Relaxed structures from a DFT study of these cases:
- an O vacancy near the interface of amorphous SiO2 on amorphous InGaZnO4 (model 2)
- an O vacancy with added H and F near the interface of amorphous SiO2 on amorphous InGaZnO4 (model 2)

They can include metastable forms and reference structures, such as a clean host or a free molecule. Learned potentials proposed many of the starting structures, and made any amorphous part.

A periodic cell (FGa20HIn20O149Si35Zn20), relaxed in r2SCAN:
246
Lattice="11 0 0 0 11 0 0 0 26.7144" pbc="T T T"
O 7.013 1.462 0.117
In 8.428 5.826 0.121
In 0.008 9.024 0.065
Zn 9.05 1.149 0.224
O 3.522 9.027 0.15
O 7.271 3.964 0.519
Zn 10.737 3.517 0.607
O 6.707 6.927 0.753
O 6.792 9.504 0.907
Zn 5.932 0.223 1.01
O 9.758 10.528 0.983
Ga 2.562 10.504 1.099
Zn 2.664 7.533 1.234
O 9.729 7.773 1.265
Zn 2.373 2.537 1.717
O 3.964 6.221 1.702
O 4.251 0.027 1.782
O 9.555 2.397 1.779
O 1.454 9.16 1.811
O 1.038 4.051 2.004
O 1.645 0.834 2.142
O 9.092 5.313 2.106
In 8.487 9.205 2.254
Zn 10.577 0.706 2.436
Zn 10.702 6.562 2.384
In 7.9 3.423 2.564
In 5.721 6.652 2.607
O 1.494 6.819 2.939
O 3.556 3.304 2.959
In 2.841 5.218 3.19
O 6.615 1.948 3.298
Ga 4.585 10.222 3.441
O 7.481 7.614 3.457
O 8.95 10.787 3.522
O 6.753 5.042 3.642
Ga 1.663 8.567 3.639
O 3.567 8.713 3.712
In 0.06 3.576 3.778
Ga 8.497 5.958 3.849
O 6.381 10.147 3.765
Zn 4.839 2.351 3.994
Zn 1.935 0.798 4.246
O 0.167 1.6 4.23
Ga 7.377 0.641 4.402
O 9.146 4.052 4.396
O 10.069 6.728 4.44
O 3.885 0.586 4.468
O 4.439 6.218 4.457
O 0.946 9.979 4.625
Zn 10.097 0.048 5.13
O 1.557 4.612 5.053
Zn 6.903 8.647 5.123
Ga 5.752 5.107 5.331
Ga 3.737 7.67 5.495
O 8.648 1.324 5.62
O 4.605 3.586 5.59
O 1.821 7.742 5.56
O 5.048 8.964 5.997
Ga 2.785 3.56 6.065
In 0.271 6.302 6.117
O 6.668 6.726 6.14
O 8.339 9.543 6.088
O 6.189 0.944 6.199
O 2.361 1.75 6.212
In 9.038 3.226 6.393
O 7.055 4.22 6.428
In 4.329 0.028 6.484
Ga 1.121 9.442 6.472
O 10.979 10.92 6.923
O 3.988 6.648 7.122
Zn 7.864 0.378 7.244
Zn 6.138 2.665 7.249
O 9.569 5.283 7.15
Ga 0.89 1.451 7.343
Ga 7.751 5.791 7.331
O 2.715 9.86 7.272
O 10.901 2.995 7.383
Zn 5.591 7.721 7.528
O 10.926 8.287 7.501
Ga 9.124 8.84 7.551
O 2.813 4.02 7.838
O 8.029 2.258 8.103
O 1.094 6.082 8.249
Ga 2.965 5.813 8.364
O 8.306 7.403 8.377
O 4.487 0.577 8.578
Zn 10.983 4.487 8.631
O 8.44 10.15 8.75
Zn 3.398 2.403 8.773
O 1.7 1.347 9.001
O 5.45 3.033 9.025
O 7.085 5.359 9.084
O 5.438 8.685 9.12
In 3.578 9.704 9.175
Ga 0.682 7.766 9.304
O 2.598 7.786 9.685
Ga 8.583 2.684 9.775
Ga 8.68 6.182 9.83
Ga 5.612 4.624 9.926
Zn 9.936 10.65 9.935
O 3.931 5.516 9.979
O 10.014 1.571 10.057
O 9.418 4.396 10.141
In 7.14 9.084 10.192
O 0.475 9.495 10.152
Ga 0.762 2.063 10.371
O 10.397 6.928 10.415
In 5.262 1.309 10.476
O 1.057 3.9 10.713
O 3.6 2.578 10.761
O 3.599 10.616 11.107
O 7.428 2.154 11.15
Ga 3.584 7.13 11.192
O 7.857 7.21 11.165
Ga 2.827 4.069 11.434
O 6.208 10.616 11.426
O 8.83 9.864 11.499
In 1.65 10.225 11.742
Zn 10.539 4.57 11.817
O 5.851 4.714 11.781
O 0.861 1.147 11.942
O 5.194 7.75 11.957
In 9.622 8.017 12.135
O 2.854 5.785 12.317
In 7.824 0.484 12.497
O 2.621 8.448 12.484
Zn 6.928 3.387 12.662
In 6.699 6.408 12.748
In 4.625 9.641 12.708
F 10.865 6.408 13.019
O 2.744 3.375 13.203
O 10.946 9.476 13.336
H 10.303 10.26 13.27
O 8.164 4.769 13.437
Zn 1.686 7.023 13.405
O 6.316 1.777 13.547
O 10.456 3.574 13.549
In 1.144 2.105 13.717
O 8.223 7.63 13.809
O 9.409 0.536 13.905
O 2.003 10.932 13.982
In 3.622 4.891 14.199
O 5.549 10.457 14.356
Si 9.233 4.124 14.51
O 5.39 6.029 14.457
Si 0.983 9.927 14.65
Si 5.621 1 14.815
O 4.136 1.556 15.182
O 2.31 6.21 15.196
O 1.506 8.535 15.23
O 8.357 2.989 15.276
Si 8.145 8.122 15.355
O 8.451 9.681 15.433
Si 9.455 10.924 15.415
O 4.079 8.113 15.535
O 1.623 2.517 15.624
O 9.814 5.034 15.74
Si 5.308 7.07 15.722
O 10.991 10.531 15.741
O 6.651 7.875 15.905
Si 2.596 7.605 15.983
O 6.539 1.322 16.137
Si 3.117 2.371 16.119
O 3.866 3.901 16.194
O 9.13 7.393 16.397
Si 7.958 2.015 16.505
O 9.086 0.886 16.625
Si 9.397 5.934 17.031
O 4.929 6.173 17.007
Si 4.565 4.678 17.472
O 3.071 1.859 17.633
O 2.446 7.688 17.565
O 8.076 5.347 17.784
O 8.076 2.722 17.945
O 5.884 3.918 17.917
O 10.519 6.121 18.176
O 0.695 0.77 18.436
Si 7.387 4.061 18.496
O 3.556 4.734 18.699
Si 1.966 1.753 18.8
Si 2.526 7.942 19.169
O 1.367 3.181 19.262
O 9.84 9.757 19.282
O 2.956 9.459 19.497
Si 10.815 0.041 19.597
Si 10.816 6.527 19.727
O 1.095 7.51 19.756
O 3.611 7.019 19.903
O 2.858 1.086 19.979
O 7.403 4.097 20.104
Si 3.736 5.438 20.16
O 9.88 1.126 20.372
O 9.656 7.411 20.448
O 0.075 5.129 20.517
Si 9.259 8.975 20.631
Si 2.529 10.616 20.561
Si 1.214 3.977 20.669
O 0.931 10.514 20.663
O 5.192 5.261 20.764
O 7.668 9.037 20.986
O 2.588 4.761 21.061
Si 6.482 4.529 21.379
Si 9.359 0.583 21.819
O 0.948 2.836 21.777
O 7.737 0.533 21.9
O 9.793 9.97 21.855
O 3.176 10.512 22.006
O 5.924 3.258 22.209
Si 7.212 10.008 22.24
O 7.286 5.552 22.299
O 5.622 9.863 22.324
O 10.01 1.505 22.966
Si 4.398 10.632 23.037
Si 0.437 2.256 23.192
O 4.91 1.125 23.359
O 9.595 5.01 23.404
O 8.819 7.436 23.382
Si 8.247 5.919 23.55
Si 5.35 2.655 23.585
O 7.822 9.751 23.727
O 1.381 1.218 24.019
O 3.992 3.389 24.147
O 0.451 3.49 24.212
O 0.935 6.013 24.263
Si 8.866 8.697 24.402
O 3.896 9.953 24.401
Si 10.764 4.908 24.494
O 6.503 2.852 24.719
O 3.208 7.376 24.771
O 10.306 9.204 24.844
O 7.562 5.677 24.96
Si 2.061 6.386 25.367
O 5.581 8.326 25.447
Si 4 8.669 25.373
Si 1.234 1.268 25.652
Si 3.493 3.537 25.683
O 8.156 8.217 25.805
O 2.778 4.974 25.873
O 10.237 4.918 26.046
O 10.816 1.834 26.193
O 2.414 2.371 26.217
Si 6.406 2.93 26.345
O 1.564 10.808 26.253
O 4.795 3.196 26.631
O 1.312 7.148 26.579
Si 6.728 8.27 26.556

A periodic cell (FGa20HIn20O149Si35Zn20, charge +2), relaxed in r2SCAN:
246
Lattice="11 0 0 0 11 0 0 0 26.7144" pbc="T T T"
In 10.991 9.039 0.031
In 8.403 5.794 0.064
Zn 9.021 1.174 0.219
O 6.99 1.466 0.182
O 3.546 9.042 0.158
O 7.25 3.963 0.537
Zn 10.746 3.524 0.586
O 6.711 6.906 0.734
Zn 5.873 0.156 0.918
O 6.782 9.479 0.887
O 9.733 10.553 0.971
Ga 2.552 10.507 1.075
Zn 2.666 7.555 1.213
O 9.736 7.82 1.27
Zn 2.372 2.55 1.698
O 3.94 6.222 1.688
O 4.22 0.07 1.779
O 9.583 2.433 1.827
O 1.449 9.17 1.799
O 1.041 4.089 1.999
O 1.608 0.846 2.124
O 9.081 5.348 2.083
In 8.487 9.235 2.223
Zn 10.713 6.566 2.304
Zn 10.566 0.713 2.409
In 7.902 3.464 2.562
In 5.709 6.665 2.562
O 1.467 6.828 2.972
O 3.442 3.282 3.082
In 2.812 5.235 3.165
O 6.609 2.044 3.368
O 7.441 7.67 3.428
Ga 4.56 10.278 3.441
O 8.948 10.817 3.52
O 6.753 5.089 3.635
Ga 1.632 8.595 3.605
In 0.037 3.57 3.732
O 3.54 8.759 3.7
Ga 8.481 6.025 3.797
O 6.356 10.218 3.752
Zn 4.833 2.396 4.025
Zn 1.924 0.789 4.145
O 0.206 1.631 4.298
Ga 7.384 0.683 4.367
O 9.159 4.097 4.392
O 4.431 6.251 4.413
O 10.018 6.836 4.396
O 3.83 0.632 4.474
O 0.923 9.998 4.606
Zn 10.094 0.107 5.123
O 1.497 4.624 5.115
Zn 6.878 8.709 5.073
Ga 5.751 5.174 5.317
Ga 3.733 7.722 5.426
O 8.616 1.343 5.628
O 4.599 3.658 5.645
O 1.805 7.781 5.566
In 0.205 6.389 6.032
O 5.013 9.039 5.963
Ga 2.793 3.619 6.075
O 6.688 6.762 6.113
O 8.261 9.6 6.116
O 6.125 1.002 6.227
O 2.463 1.812 6.426
In 9.007 3.249 6.373
O 7.052 4.254 6.409
Ga 1.099 9.445 6.442
In 4.261 0.113 6.496
O 10.958 10.905 6.918
O 4.026 6.684 7.021
O 9.603 5.289 7.074
Zn 7.783 0.381 7.231
Zn 6.094 2.726 7.226
Ga 7.795 5.811 7.282
O 2.654 9.934 7.293
Ga 0.911 1.371 7.391
O 10.828 2.864 7.398
Zn 5.614 7.788 7.444
O 10.86 8.314 7.471
Ga 9.063 8.888 7.561
O 2.682 4.166 7.887
O 7.985 2.259 8.102
Zn 0.643 4.348 8.095
O 1.111 6.175 8.168
O 8.27 7.412 8.338
Ga 3.016 6.066 8.37
O 4.412 0.639 8.602
Zn 3.308 2.484 8.787
O 8.338 10.14 8.791
O 5.36 3.113 8.985
O 1.609 1.442 9.104
O 7.237 5.256 9.054
O 5.404 8.706 9.05
Ga 0.613 7.777 9.246
In 3.564 9.724 9.159
O 2.553 7.773 9.58
Ga 8.463 2.562 9.8
O 4.167 5.769 9.836
Ga 8.685 6.238 9.803
Ga 5.675 4.677 9.9
H 10.22 4.27 10.077
O 0.346 9.473 10.142
Zn 9.764 10.599 10.052
O 9.901 1.513 10.2
In 7.017 9.029 10.253
In 5.189 1.395 10.439
O 9.3 4.31 10.402
O 10.353 6.948 10.362
Ga 0.644 1.971 10.539
O 3.566 2.697 10.781
O 0.845 3.795 10.973
O 3.444 10.612 11.048
O 7.249 2.113 11.122
Ga 3.67 7.081 11.145
O 7.862 7.199 11.154
O 6.009 10.635 11.295
O 8.654 9.791 11.561
Ga 2.614 3.929 11.663
O 6.009 4.752 11.732
In 1.547 10.086 11.715
O 5.271 7.868 11.875
O 0.846 1.033 12.089
In 9.636 8.022 12.187
Zn 10.327 4.356 12.254
O 2.889 5.697 12.264
O 2.717 8.299 12.291
In 7.479 0.366 12.539
Zn 6.991 3.399 12.701
In 6.658 6.466 12.723
In 4.402 9.672 12.721
F 10.839 6.199 12.895
Zn 1.586 7.068 13.278
O 0.31 8.863 13.323
O 2.642 3.343 13.409
O 8.406 4.561 13.447
O 6.141 1.933 13.563
O 8.284 7.422 13.79
O 2.331 10.516 13.793
O 8.886 0.704 13.894
In 1.149 1.877 13.937
O 10.51 3.262 13.865
O 5.663 10.526 14.113
In 3.485 4.972 14.296
O 5.294 6.125 14.362
Si 1.084 9.77 14.492
Si 9.282 3.936 14.72
Si 5.609 1.011 14.797
O 0.097 10.971 14.972
O 2.185 6.437 15.101
Si 9.458 10.93 15.154
O 4.128 1.445 15.282
Si 8.204 8.002 15.316
O 8.963 9.409 15.269
O 8.271 2.986 15.534
O 6.615 8.083 15.639
O 4.045 8.168 15.552
Si 5.317 7.163 15.653
O 1.458 8.848 15.745
O 1.688 2.424 15.78
O 9.915 4.947 15.826
O 6.572 1.108 16.101
Si 2.557 7.717 16.073
Si 3.2 2.365 16.224
O 3.936 3.925 16.179
O 9.148 0.693 16.532
O 8.835 7.142 16.499
Si 7.963 1.786 16.582
O 5.145 6.174 16.914
Si 9.423 5.783 17.139
Si 4.695 4.715 17.455
O 2.619 7.512 17.646
O 3.215 1.936 17.757
O 5.954 3.863 17.905
O 8.289 4.985 17.958
O 7.967 2.341 18.088
O 10.574 6.193 18.185
O 0.769 0.782 18.432
Si 7.427 3.775 18.588
O 3.648 4.853 18.641
Si 2.03 1.768 18.849
Si 2.612 7.927 19.224
O 1.412 3.196 19.277
O 9.861 9.782 19.265
O 3.022 9.466 19.471
Si 10.863 0.045 19.581
Si 10.877 6.566 19.748
O 1.155 7.546 19.774
O 2.88 1.084 20.045
O 3.676 7.044 20.034
O 7.402 3.823 20.188
Si 3.82 5.451 20.155
O 9.949 1.142 20.368
O 0.151 5.165 20.528
O 9.707 7.44 20.461
Si 9.29 9 20.62
O 0.963 10.467 20.633
Si 2.559 10.588 20.563
Si 1.277 4.002 20.68
O 5.294 5.219 20.684
O 2.684 4.735 21.039
O 7.697 9.058 20.971
Si 6.502 4.44 21.392
Si 9.396 0.603 21.806
O 0.996 2.88 21.805
O 7.773 0.554 21.896
O 9.821 9.99 21.85
O 3.175 10.445 22.018
Si 7.236 10.029 22.222
O 5.851 3.259 22.271
O 7.337 5.488 22.254
O 5.645 9.894 22.317
O 10.04 1.528 22.959
Si 4.398 10.613 23.035
Si 0.463 2.274 23.195
O 4.854 1.114 23.396
O 9.614 4.988 23.403
O 8.818 7.411 23.364
Si 8.258 5.889 23.516
Si 5.293 2.637 23.63
O 7.83 9.742 23.715
O 1.39 1.226 24.037
O 3.944 3.378 24.203
O 0.472 3.485 24.253
O 0.933 6.017 24.276
Si 8.868 8.679 24.371
O 3.903 9.932 24.406
Si 10.774 4.903 24.495
O 6.447 2.821 24.769
O 3.205 7.356 24.811
O 10.306 9.193 24.821
O 7.546 5.641 24.917
Si 2.044 6.381 25.392
O 5.583 8.299 25.435
Si 4.006 8.655 25.371
Si 1.21 1.269 25.658
Si 3.459 3.539 25.73
O 8.169 8.185 25.787
O 2.736 4.968 25.933
O 10.236 4.925 26.052
O 10.793 1.832 26.214
O 2.385 2.364 26.275
O 1.534 10.802 26.253
Si 6.364 2.921 26.385
Si 6.738 8.245 26.528
O 1.289 7.153 26.601
O 4.757 3.198 26.697

A periodic cell (FGa20HIn20O149Si35Zn20, charge +2), relaxed in r2SCAN:
246
Lattice="11 0 0 0 11 0 0 0 26.7144" pbc="T T T"
In 10.996 9.046 0.043
In 8.407 5.79 0.07
Zn 9.033 1.184 0.229
O 7.002 1.467 0.18
O 3.551 9.047 0.152
O 7.263 3.961 0.543
Zn 10.758 3.533 0.589
O 6.721 6.907 0.741
Zn 5.885 0.158 0.912
O 6.792 9.479 0.901
O 9.741 10.565 0.989
Ga 2.563 10.51 1.072
Zn 2.676 7.556 1.209
O 9.749 7.838 1.295
Zn 2.389 2.559 1.69
O 3.961 6.238 1.696
O 4.234 0.07 1.775
O 9.596 2.444 1.836
O 1.462 9.174 1.798
O 1.057 4.093 1.996
O 1.622 0.856 2.117
O 9.092 5.354 2.093
In 8.496 9.252 2.247
Zn 10.721 6.575 2.324
Zn 10.577 0.724 2.419
In 7.913 3.47 2.58
In 5.731 6.676 2.576
O 1.486 6.831 2.966
O 3.477 3.298 3.051
In 2.834 5.242 3.169
O 6.623 2.055 3.391
O 7.467 7.678 3.447
Ga 4.579 10.285 3.437
O 8.952 10.835 3.55
O 6.771 5.101 3.649
Ga 1.647 8.593 3.603
In 0.046 3.58 3.726
O 3.553 8.772 3.709
Ga 8.504 6.027 3.819
O 6.371 10.226 3.773
Zn 4.841 2.421 4.031
Zn 1.944 0.794 4.129
O 0.235 1.646 4.303
Ga 7.383 0.704 4.416
O 9.177 4.097 4.409
O 4.456 6.268 4.418
O 10.053 6.814 4.426
O 3.848 0.646 4.465
O 0.942 10.008 4.589
Zn 10.111 0.136 5.129
O 1.524 4.632 5.103
Zn 6.896 8.721 5.093
Ga 5.761 5.183 5.329
Ga 3.741 7.734 5.429
O 1.812 7.78 5.573
O 8.644 1.365 5.663
O 4.593 3.677 5.651
O 5.02 9.044 5.982
Ga 2.784 3.633 6.107
In 0.244 6.322 6.06
O 6.713 6.795 6.129
O 6.16 1.002 6.222
O 8.266 9.596 6.17
O 2.501 1.817 6.441
In 9.056 3.273 6.414
O 7.068 4.273 6.406
Ga 1.121 9.468 6.417
In 4.28 0.123 6.479
O 10.988 10.934 6.905
O 4.042 6.668 7.012
O 9.594 5.304 7.099
Zn 6.136 2.736 7.214
Zn 7.826 0.405 7.27
Ga 7.804 5.839 7.291
O 2.673 9.938 7.287
Ga 0.927 1.408 7.379
O 10.896 2.929 7.432
Zn 5.615 7.783 7.455
O 10.891 8.364 7.486
Ga 9.073 8.88 7.608
O 2.669 4.15 7.92
O 8.013 2.294 8.132
O 1.124 6.182 8.173
Ga 3.014 6.033 8.335
O 8.367 7.388 8.444
Zn 0.626 4.324 8.454
O 4.463 0.625 8.585
Zn 3.328 2.456 8.777
O 8.353 10.14 8.832
O 5.351 3.099 8.954
O 7.1 5.341 9.017
O 1.634 1.39 9.101
O 5.437 8.667 9.08
In 3.624 9.736 9.141
Ga 0.713 7.886 9.157
O 2.587 7.836 9.556
Ga 8.501 2.687 9.825
O 4.096 5.748 9.841
Ga 8.635 6.078 9.847
Ga 5.61 4.662 9.879
Zn 9.749 10.645 10.097
O 9.899 1.555 10.23
O 0.28 9.426 10.243
O 10.509 6.842 10.276
In 7.054 8.974 10.285
In 5.227 1.386 10.421
O 9.194 4.36 10.429
Ga 0.653 2.01 10.484
H 0.05 6.094 10.566
O 3.609 2.698 10.783
O 0.931 3.877 10.763
O 3.478 10.638 11.03
O 7.245 2.113 11.107
Ga 3.716 7.102 11.134
O 8.014 7.164 11.218
O 6.035 10.614 11.295
Ga 2.66 3.971 11.605
O 8.654 9.799 11.605
O 5.928 4.772 11.707
In 1.586 10.144 11.705
O 5.347 7.847 11.862
Zn 10.283 4.282 12.012
O 0.87 1.111 12.063
O 2.878 5.742 12.244
In 9.613 8.093 12.341
O 2.762 8.33 12.264
In 7.48 0.405 12.533
Zn 6.912 3.403 12.642
In 4.451 9.674 12.692
F 10.826 6.224 12.75
In 6.719 6.402 12.76
Zn 1.59 7.113 13.248
O 2.562 3.42 13.365
O 0.336 8.856 13.359
O 6.113 1.929 13.537
O 8.17 4.676 13.489
O 10.392 3.419 13.727
O 2.339 10.525 13.76
O 8.918 0.766 13.858
In 1.038 2 13.896
O 8.271 7.449 13.871
O 5.653 10.531 14.133
In 3.453 5.02 14.276
O 5.27 6.167 14.364
Si 1.103 9.815 14.499
Si 9.175 4.063 14.65
Si 5.585 1.028 14.787
O 0.097 0.015 14.943
O 2.153 6.495 15.079
Si 9.458 10.989 15.133
O 8.921 9.482 15.244
O 4.101 1.48 15.255
Si 8.179 8.069 15.378
O 8.28 3.026 15.494
O 4.03 8.199 15.569
O 1.64 2.474 15.733
Si 5.294 7.187 15.666
O 6.594 8.107 15.704
O 9.83 5.062 15.758
O 1.466 8.921 15.776
O 6.564 1.16 16.079
Si 2.538 7.755 16.076
Si 3.154 2.393 16.184
O 3.887 3.955 16.159
O 9.146 0.75 16.508
Si 7.958 1.843 16.55
O 8.86 7.266 16.574
O 5.108 6.187 16.917
Si 9.389 5.843 17.128
Si 4.658 4.725 17.444
O 2.587 7.507 17.644
O 3.158 1.946 17.709
O 5.919 3.868 17.881
O 8.223 5.049 17.906
O 7.97 2.402 18.053
O 10.559 6.156 18.186
O 0.742 0.781 18.424
Si 7.398 3.822 18.557
O 3.626 4.847 18.645
Si 2.003 1.768 18.83
Si 2.588 7.922 19.223
O 1.389 3.193 19.273
O 9.855 9.775 19.266
O 3.001 9.459 19.468
Si 10.849 0.044 19.583
Si 10.859 6.552 19.747
O 1.131 7.538 19.771
O 2.879 1.082 20.006
O 3.653 7.039 20.032
O 7.389 3.871 20.157
Si 3.8 5.447 20.159
O 9.931 1.137 20.37
O 0.134 5.156 20.536
O 9.687 7.428 20.452
Si 9.281 8.992 20.621
O 0.958 10.485 20.635
Si 2.555 10.597 20.552
Si 1.26 3.992 20.68
O 5.27 5.223 20.702
O 2.665 4.727 21.04
O 7.69 9.052 20.975
Si 6.499 4.456 21.387
Si 9.389 0.595 21.811
O 0.986 2.864 21.8
O 9.817 9.982 21.849
O 7.767 0.546 21.903
O 3.181 10.471 22.004
Si 7.232 10.021 22.229
O 5.877 3.258 22.265
O 7.337 5.5 22.252
O 5.641 9.886 22.318
O 10.035 1.519 22.963
Si 4.399 10.619 23.031
Si 0.458 2.268 23.196
O 4.87 1.117 23.392
O 9.615 4.992 23.402
O 8.826 7.414 23.371
Si 8.26 5.893 23.518
Si 5.313 2.64 23.625
O 7.829 9.738 23.721
O 1.39 1.225 24.037
O 3.962 3.383 24.195
O 0.47 3.485 24.246
O 0.941 6.016 24.275
Si 8.873 8.681 24.379
O 3.902 9.932 24.397
Si 10.777 4.906 24.493
O 6.464 2.823 24.768
O 3.217 7.357 24.807
O 10.307 9.202 24.831
O 7.549 5.643 24.919
Si 2.053 6.383 25.389
O 5.594 8.312 25.443
Si 4.014 8.659 25.368
Si 1.217 1.273 25.659
Si 3.473 3.542 25.722
O 8.178 8.185 25.797
O 2.749 4.97 25.927
O 10.239 4.928 26.05
O 10.803 1.84 26.219
O 2.397 2.367 26.265
O 1.539 10.806 26.254
Si 6.377 2.923 26.384
Si 6.747 8.248 26.538
O 1.299 7.156 26.597
O 4.769 3.2 26.69

A periodic cell (FGa20HIn20O149Si35Zn20, charge +2), relaxed in HSE06:
246
Lattice="11 0 0 0 11 0 0 0 26.7144" pbc="T T T"
In 8.355 5.704 0.029
In 0.008 9.059 0.042
O 3.569 9.068 0.122
Zn 9.019 1.171 0.197
O 6.968 1.428 0.154
O 7.238 3.914 0.538
Zn 10.742 3.524 0.59
O 6.738 6.878 0.732
Zn 5.872 0.093 0.877
O 6.818 9.442 0.903
O 9.75 10.572 0.975
Ga 2.576 10.524 1.063
Zn 2.709 7.582 1.192
O 9.811 7.886 1.331
Zn 2.383 2.586 1.694
O 3.988 6.275 1.715
O 4.245 0.044 1.788
O 9.551 2.425 1.784
O 1.502 9.178 1.793
O 1.026 4.096 2.009
O 9.075 5.36 2.049
O 1.64 0.868 2.101
In 8.53 9.25 2.237
Zn 10.756 6.546 2.269
Zn 10.573 0.75 2.393
In 7.925 3.465 2.578
In 5.759 6.686 2.578
O 3.477 3.333 3.049
O 1.503 6.829 2.985
In 2.874 5.274 3.174
O 6.63 2.076 3.409
O 7.474 7.69 3.438
Ga 4.577 10.301 3.467
O 8.949 10.823 3.54
O 6.79 5.115 3.647
Ga 1.663 8.6 3.598
O 3.557 8.787 3.733
In 0.087 3.588 3.766
Ga 8.512 6.039 3.767
O 6.363 10.237 3.802
Zn 4.837 2.434 4.036
Zn 1.933 0.763 4.107
O 0.227 1.638 4.256
Ga 7.395 0.701 4.385
O 9.193 4.075 4.367
O 4.476 6.288 4.423
O 10.059 6.801 4.38
O 3.839 0.659 4.485
O 0.945 9.997 4.592
Zn 10.111 0.14 5.125
O 1.538 4.629 5.112
Zn 6.911 8.731 5.108
Ga 5.788 5.207 5.333
Ga 3.756 7.752 5.439
O 4.609 3.711 5.643
O 1.816 7.804 5.579
O 8.616 1.342 5.656
In 0.273 6.353 5.973
O 5.025 9.059 5.998
Ga 2.818 3.642 6.118
O 6.725 6.79 6.142
O 8.273 9.593 6.21
O 6.132 1.024 6.275
In 9.016 3.247 6.369
O 7.093 4.278 6.408
Ga 1.13 9.479 6.438
In 4.272 0.149 6.511
O 2.511 1.839 6.469
O 0.011 10.951 6.882
O 9.65 5.274 7.024
O 4.041 6.691 7.019
Zn 7.795 0.39 7.28
Zn 6.144 2.757 7.254
O 10.855 2.886 7.347
Ga 7.853 5.84 7.281
O 2.681 9.961 7.302
Ga 0.936 1.411 7.393
Zn 5.619 7.791 7.466
O 10.904 8.442 7.575
Ga 9.065 8.88 7.657
O 2.652 4.169 7.916
Zn 0.525 4.408 8.14
O 1.146 6.215 8.061
O 8.008 2.285 8.152
Ga 3.01 6.044 8.331
O 8.432 7.329 8.403
O 4.419 0.653 8.63
Zn 3.276 2.488 8.826
O 8.307 10.103 8.881
O 5.333 3.15 8.975
O 7.101 5.362 9.001
O 1.578 1.436 9.129
O 5.416 8.698 9.083
Ga 0.655 7.815 9.201
In 3.602 9.744 9.16
O 2.512 7.852 9.59
O 4.102 5.812 9.836
Ga 8.482 2.665 9.856
Ga 5.612 4.718 9.885
Ga 8.624 6.064 9.868
O 10.533 6.59 10.146
O 9.879 1.526 10.244
Zn 9.643 10.632 10.196
In 5.234 1.454 10.407
H 0.056 5.805 10.353
In 6.951 9.015 10.37
Ga 0.615 2.019 10.544
O 9.111 4.327 10.493
O 0.035 9.199 10.525
O 3.607 2.725 10.816
O 0.89 3.841 10.943
O 3.342 10.575 11.034
O 7.215 2.111 11.14
Ga 3.69 7.106 11.171
O 8.047 7.216 11.202
O 5.918 10.68 11.325
Ga 2.629 3.944 11.684
O 5.974 4.836 11.702
O 8.5 9.847 11.677
In 1.5 10.089 11.764
O 5.338 7.895 11.865
O 0.844 1.081 12.108
Zn 10.233 4.324 12.071
O 2.898 5.721 12.276
In 9.623 8.199 12.31
O 2.742 8.301 12.316
In 7.368 0.423 12.615
Zn 6.912 3.444 12.654
F 10.791 6.304 12.726
In 4.369 9.716 12.708
In 6.738 6.462 12.761
Zn 1.553 7.102 13.287
O 2.591 3.417 13.445
O 0.321 8.879 13.432
O 8.182 4.684 13.537
O 6.103 1.994 13.603
O 10.374 3.4 13.769
O 2.34 10.509 13.792
O 8.869 0.708 13.897
In 1.026 2.021 13.922
O 8.275 7.508 13.85
O 5.617 10.588 14.113
In 3.47 5.048 14.305
O 5.28 6.195 14.362
Si 1.104 9.831 14.554
Si 9.168 4.043 14.693
Si 5.562 1.063 14.821
O 0.092 0.033 14.977
O 2.167 6.512 15.105
Si 9.452 10.976 15.172
O 4.085 1.498 15.295
O 8.967 9.458 15.327
Si 8.188 8.065 15.381
O 8.261 3.014 15.528
O 4.042 8.212 15.588
Si 5.306 7.204 15.671
O 6.602 8.127 15.7
O 1.625 2.467 15.764
O 9.846 5.02 15.802
O 1.483 8.94 15.826
O 6.547 1.143 16.108
Si 2.554 7.77 16.099
Si 3.136 2.418 16.209
O 3.872 3.977 16.182
O 9.132 0.743 16.54
Si 7.941 1.825 16.576
O 8.825 7.208 16.559
O 5.122 6.193 16.911
Si 9.389 5.82 17.149
Si 4.662 4.743 17.455
O 3.16 1.977 17.735
O 2.616 7.505 17.661
O 5.922 3.882 17.877
O 8.244 5.022 17.945
O 7.942 2.38 18.079
O 10.554 6.176 18.195
O 0.751 0.803 18.439
Si 7.39 3.808 18.569
O 3.648 4.88 18.665
Si 2.008 1.787 18.85
Si 2.6 7.935 19.23
O 1.398 3.21 19.294
O 9.867 9.795 19.264
O 3.007 9.474 19.458
Si 10.859 0.059 19.589
Si 10.868 6.571 19.748
O 1.14 7.552 19.765
O 2.884 1.091 20.017
O 3.655 7.064 20.061
O 7.363 3.853 20.165
Si 3.807 5.473 20.179
O 9.94 1.149 20.374
O 0.145 5.18 20.539
O 9.704 7.452 20.453
Si 2.562 10.602 20.546
Si 9.296 9.012 20.612
O 0.967 10.493 20.635
Si 1.267 4.017 20.691
O 5.272 5.251 20.729
O 7.707 9.069 20.963
O 2.67 4.751 21.051
Si 6.495 4.462 21.39
Si 9.401 0.606 21.811
O 0.988 2.895 21.813
O 9.826 9.996 21.843
O 7.783 0.553 21.913
O 3.197 10.454 21.99
O 7.362 5.5 22.228
Si 7.256 10.025 22.224
O 5.872 3.272 22.272
O 5.667 9.895 22.303
O 10.045 1.531 22.96
Si 4.418 10.614 23.008
Si 0.461 2.283 23.198
O 4.864 1.117 23.367
O 9.623 4.995 23.405
O 8.836 7.408 23.368
Si 8.268 5.891 23.499
Si 5.303 2.635 23.616
O 7.847 9.727 23.715
O 1.392 1.239 24.033
O 3.955 3.373 24.186
O 0.468 3.491 24.255
O 0.946 6.016 24.285
Si 8.885 8.669 24.378
O 3.94 9.921 24.374
Si 10.78 4.911 24.498
O 6.447 2.803 24.763
O 3.228 7.359 24.795
O 10.314 9.188 24.838
O 7.53 5.63 24.881
Si 2.069 6.387 25.383
Si 4.035 8.655 25.35
O 5.608 8.294 25.451
Si 1.218 1.284 25.652
Si 3.469 3.541 25.709
O 8.193 8.161 25.79
O 2.772 4.979 25.916
O 10.227 4.931 26.046
O 10.803 1.838 26.205
O 1.551 10.821 26.249
O 2.386 2.385 26.259
Si 6.352 2.882 26.377
Si 6.77 8.219 26.534
O 1.326 7.158 26.595
O 4.754 3.183 26.679
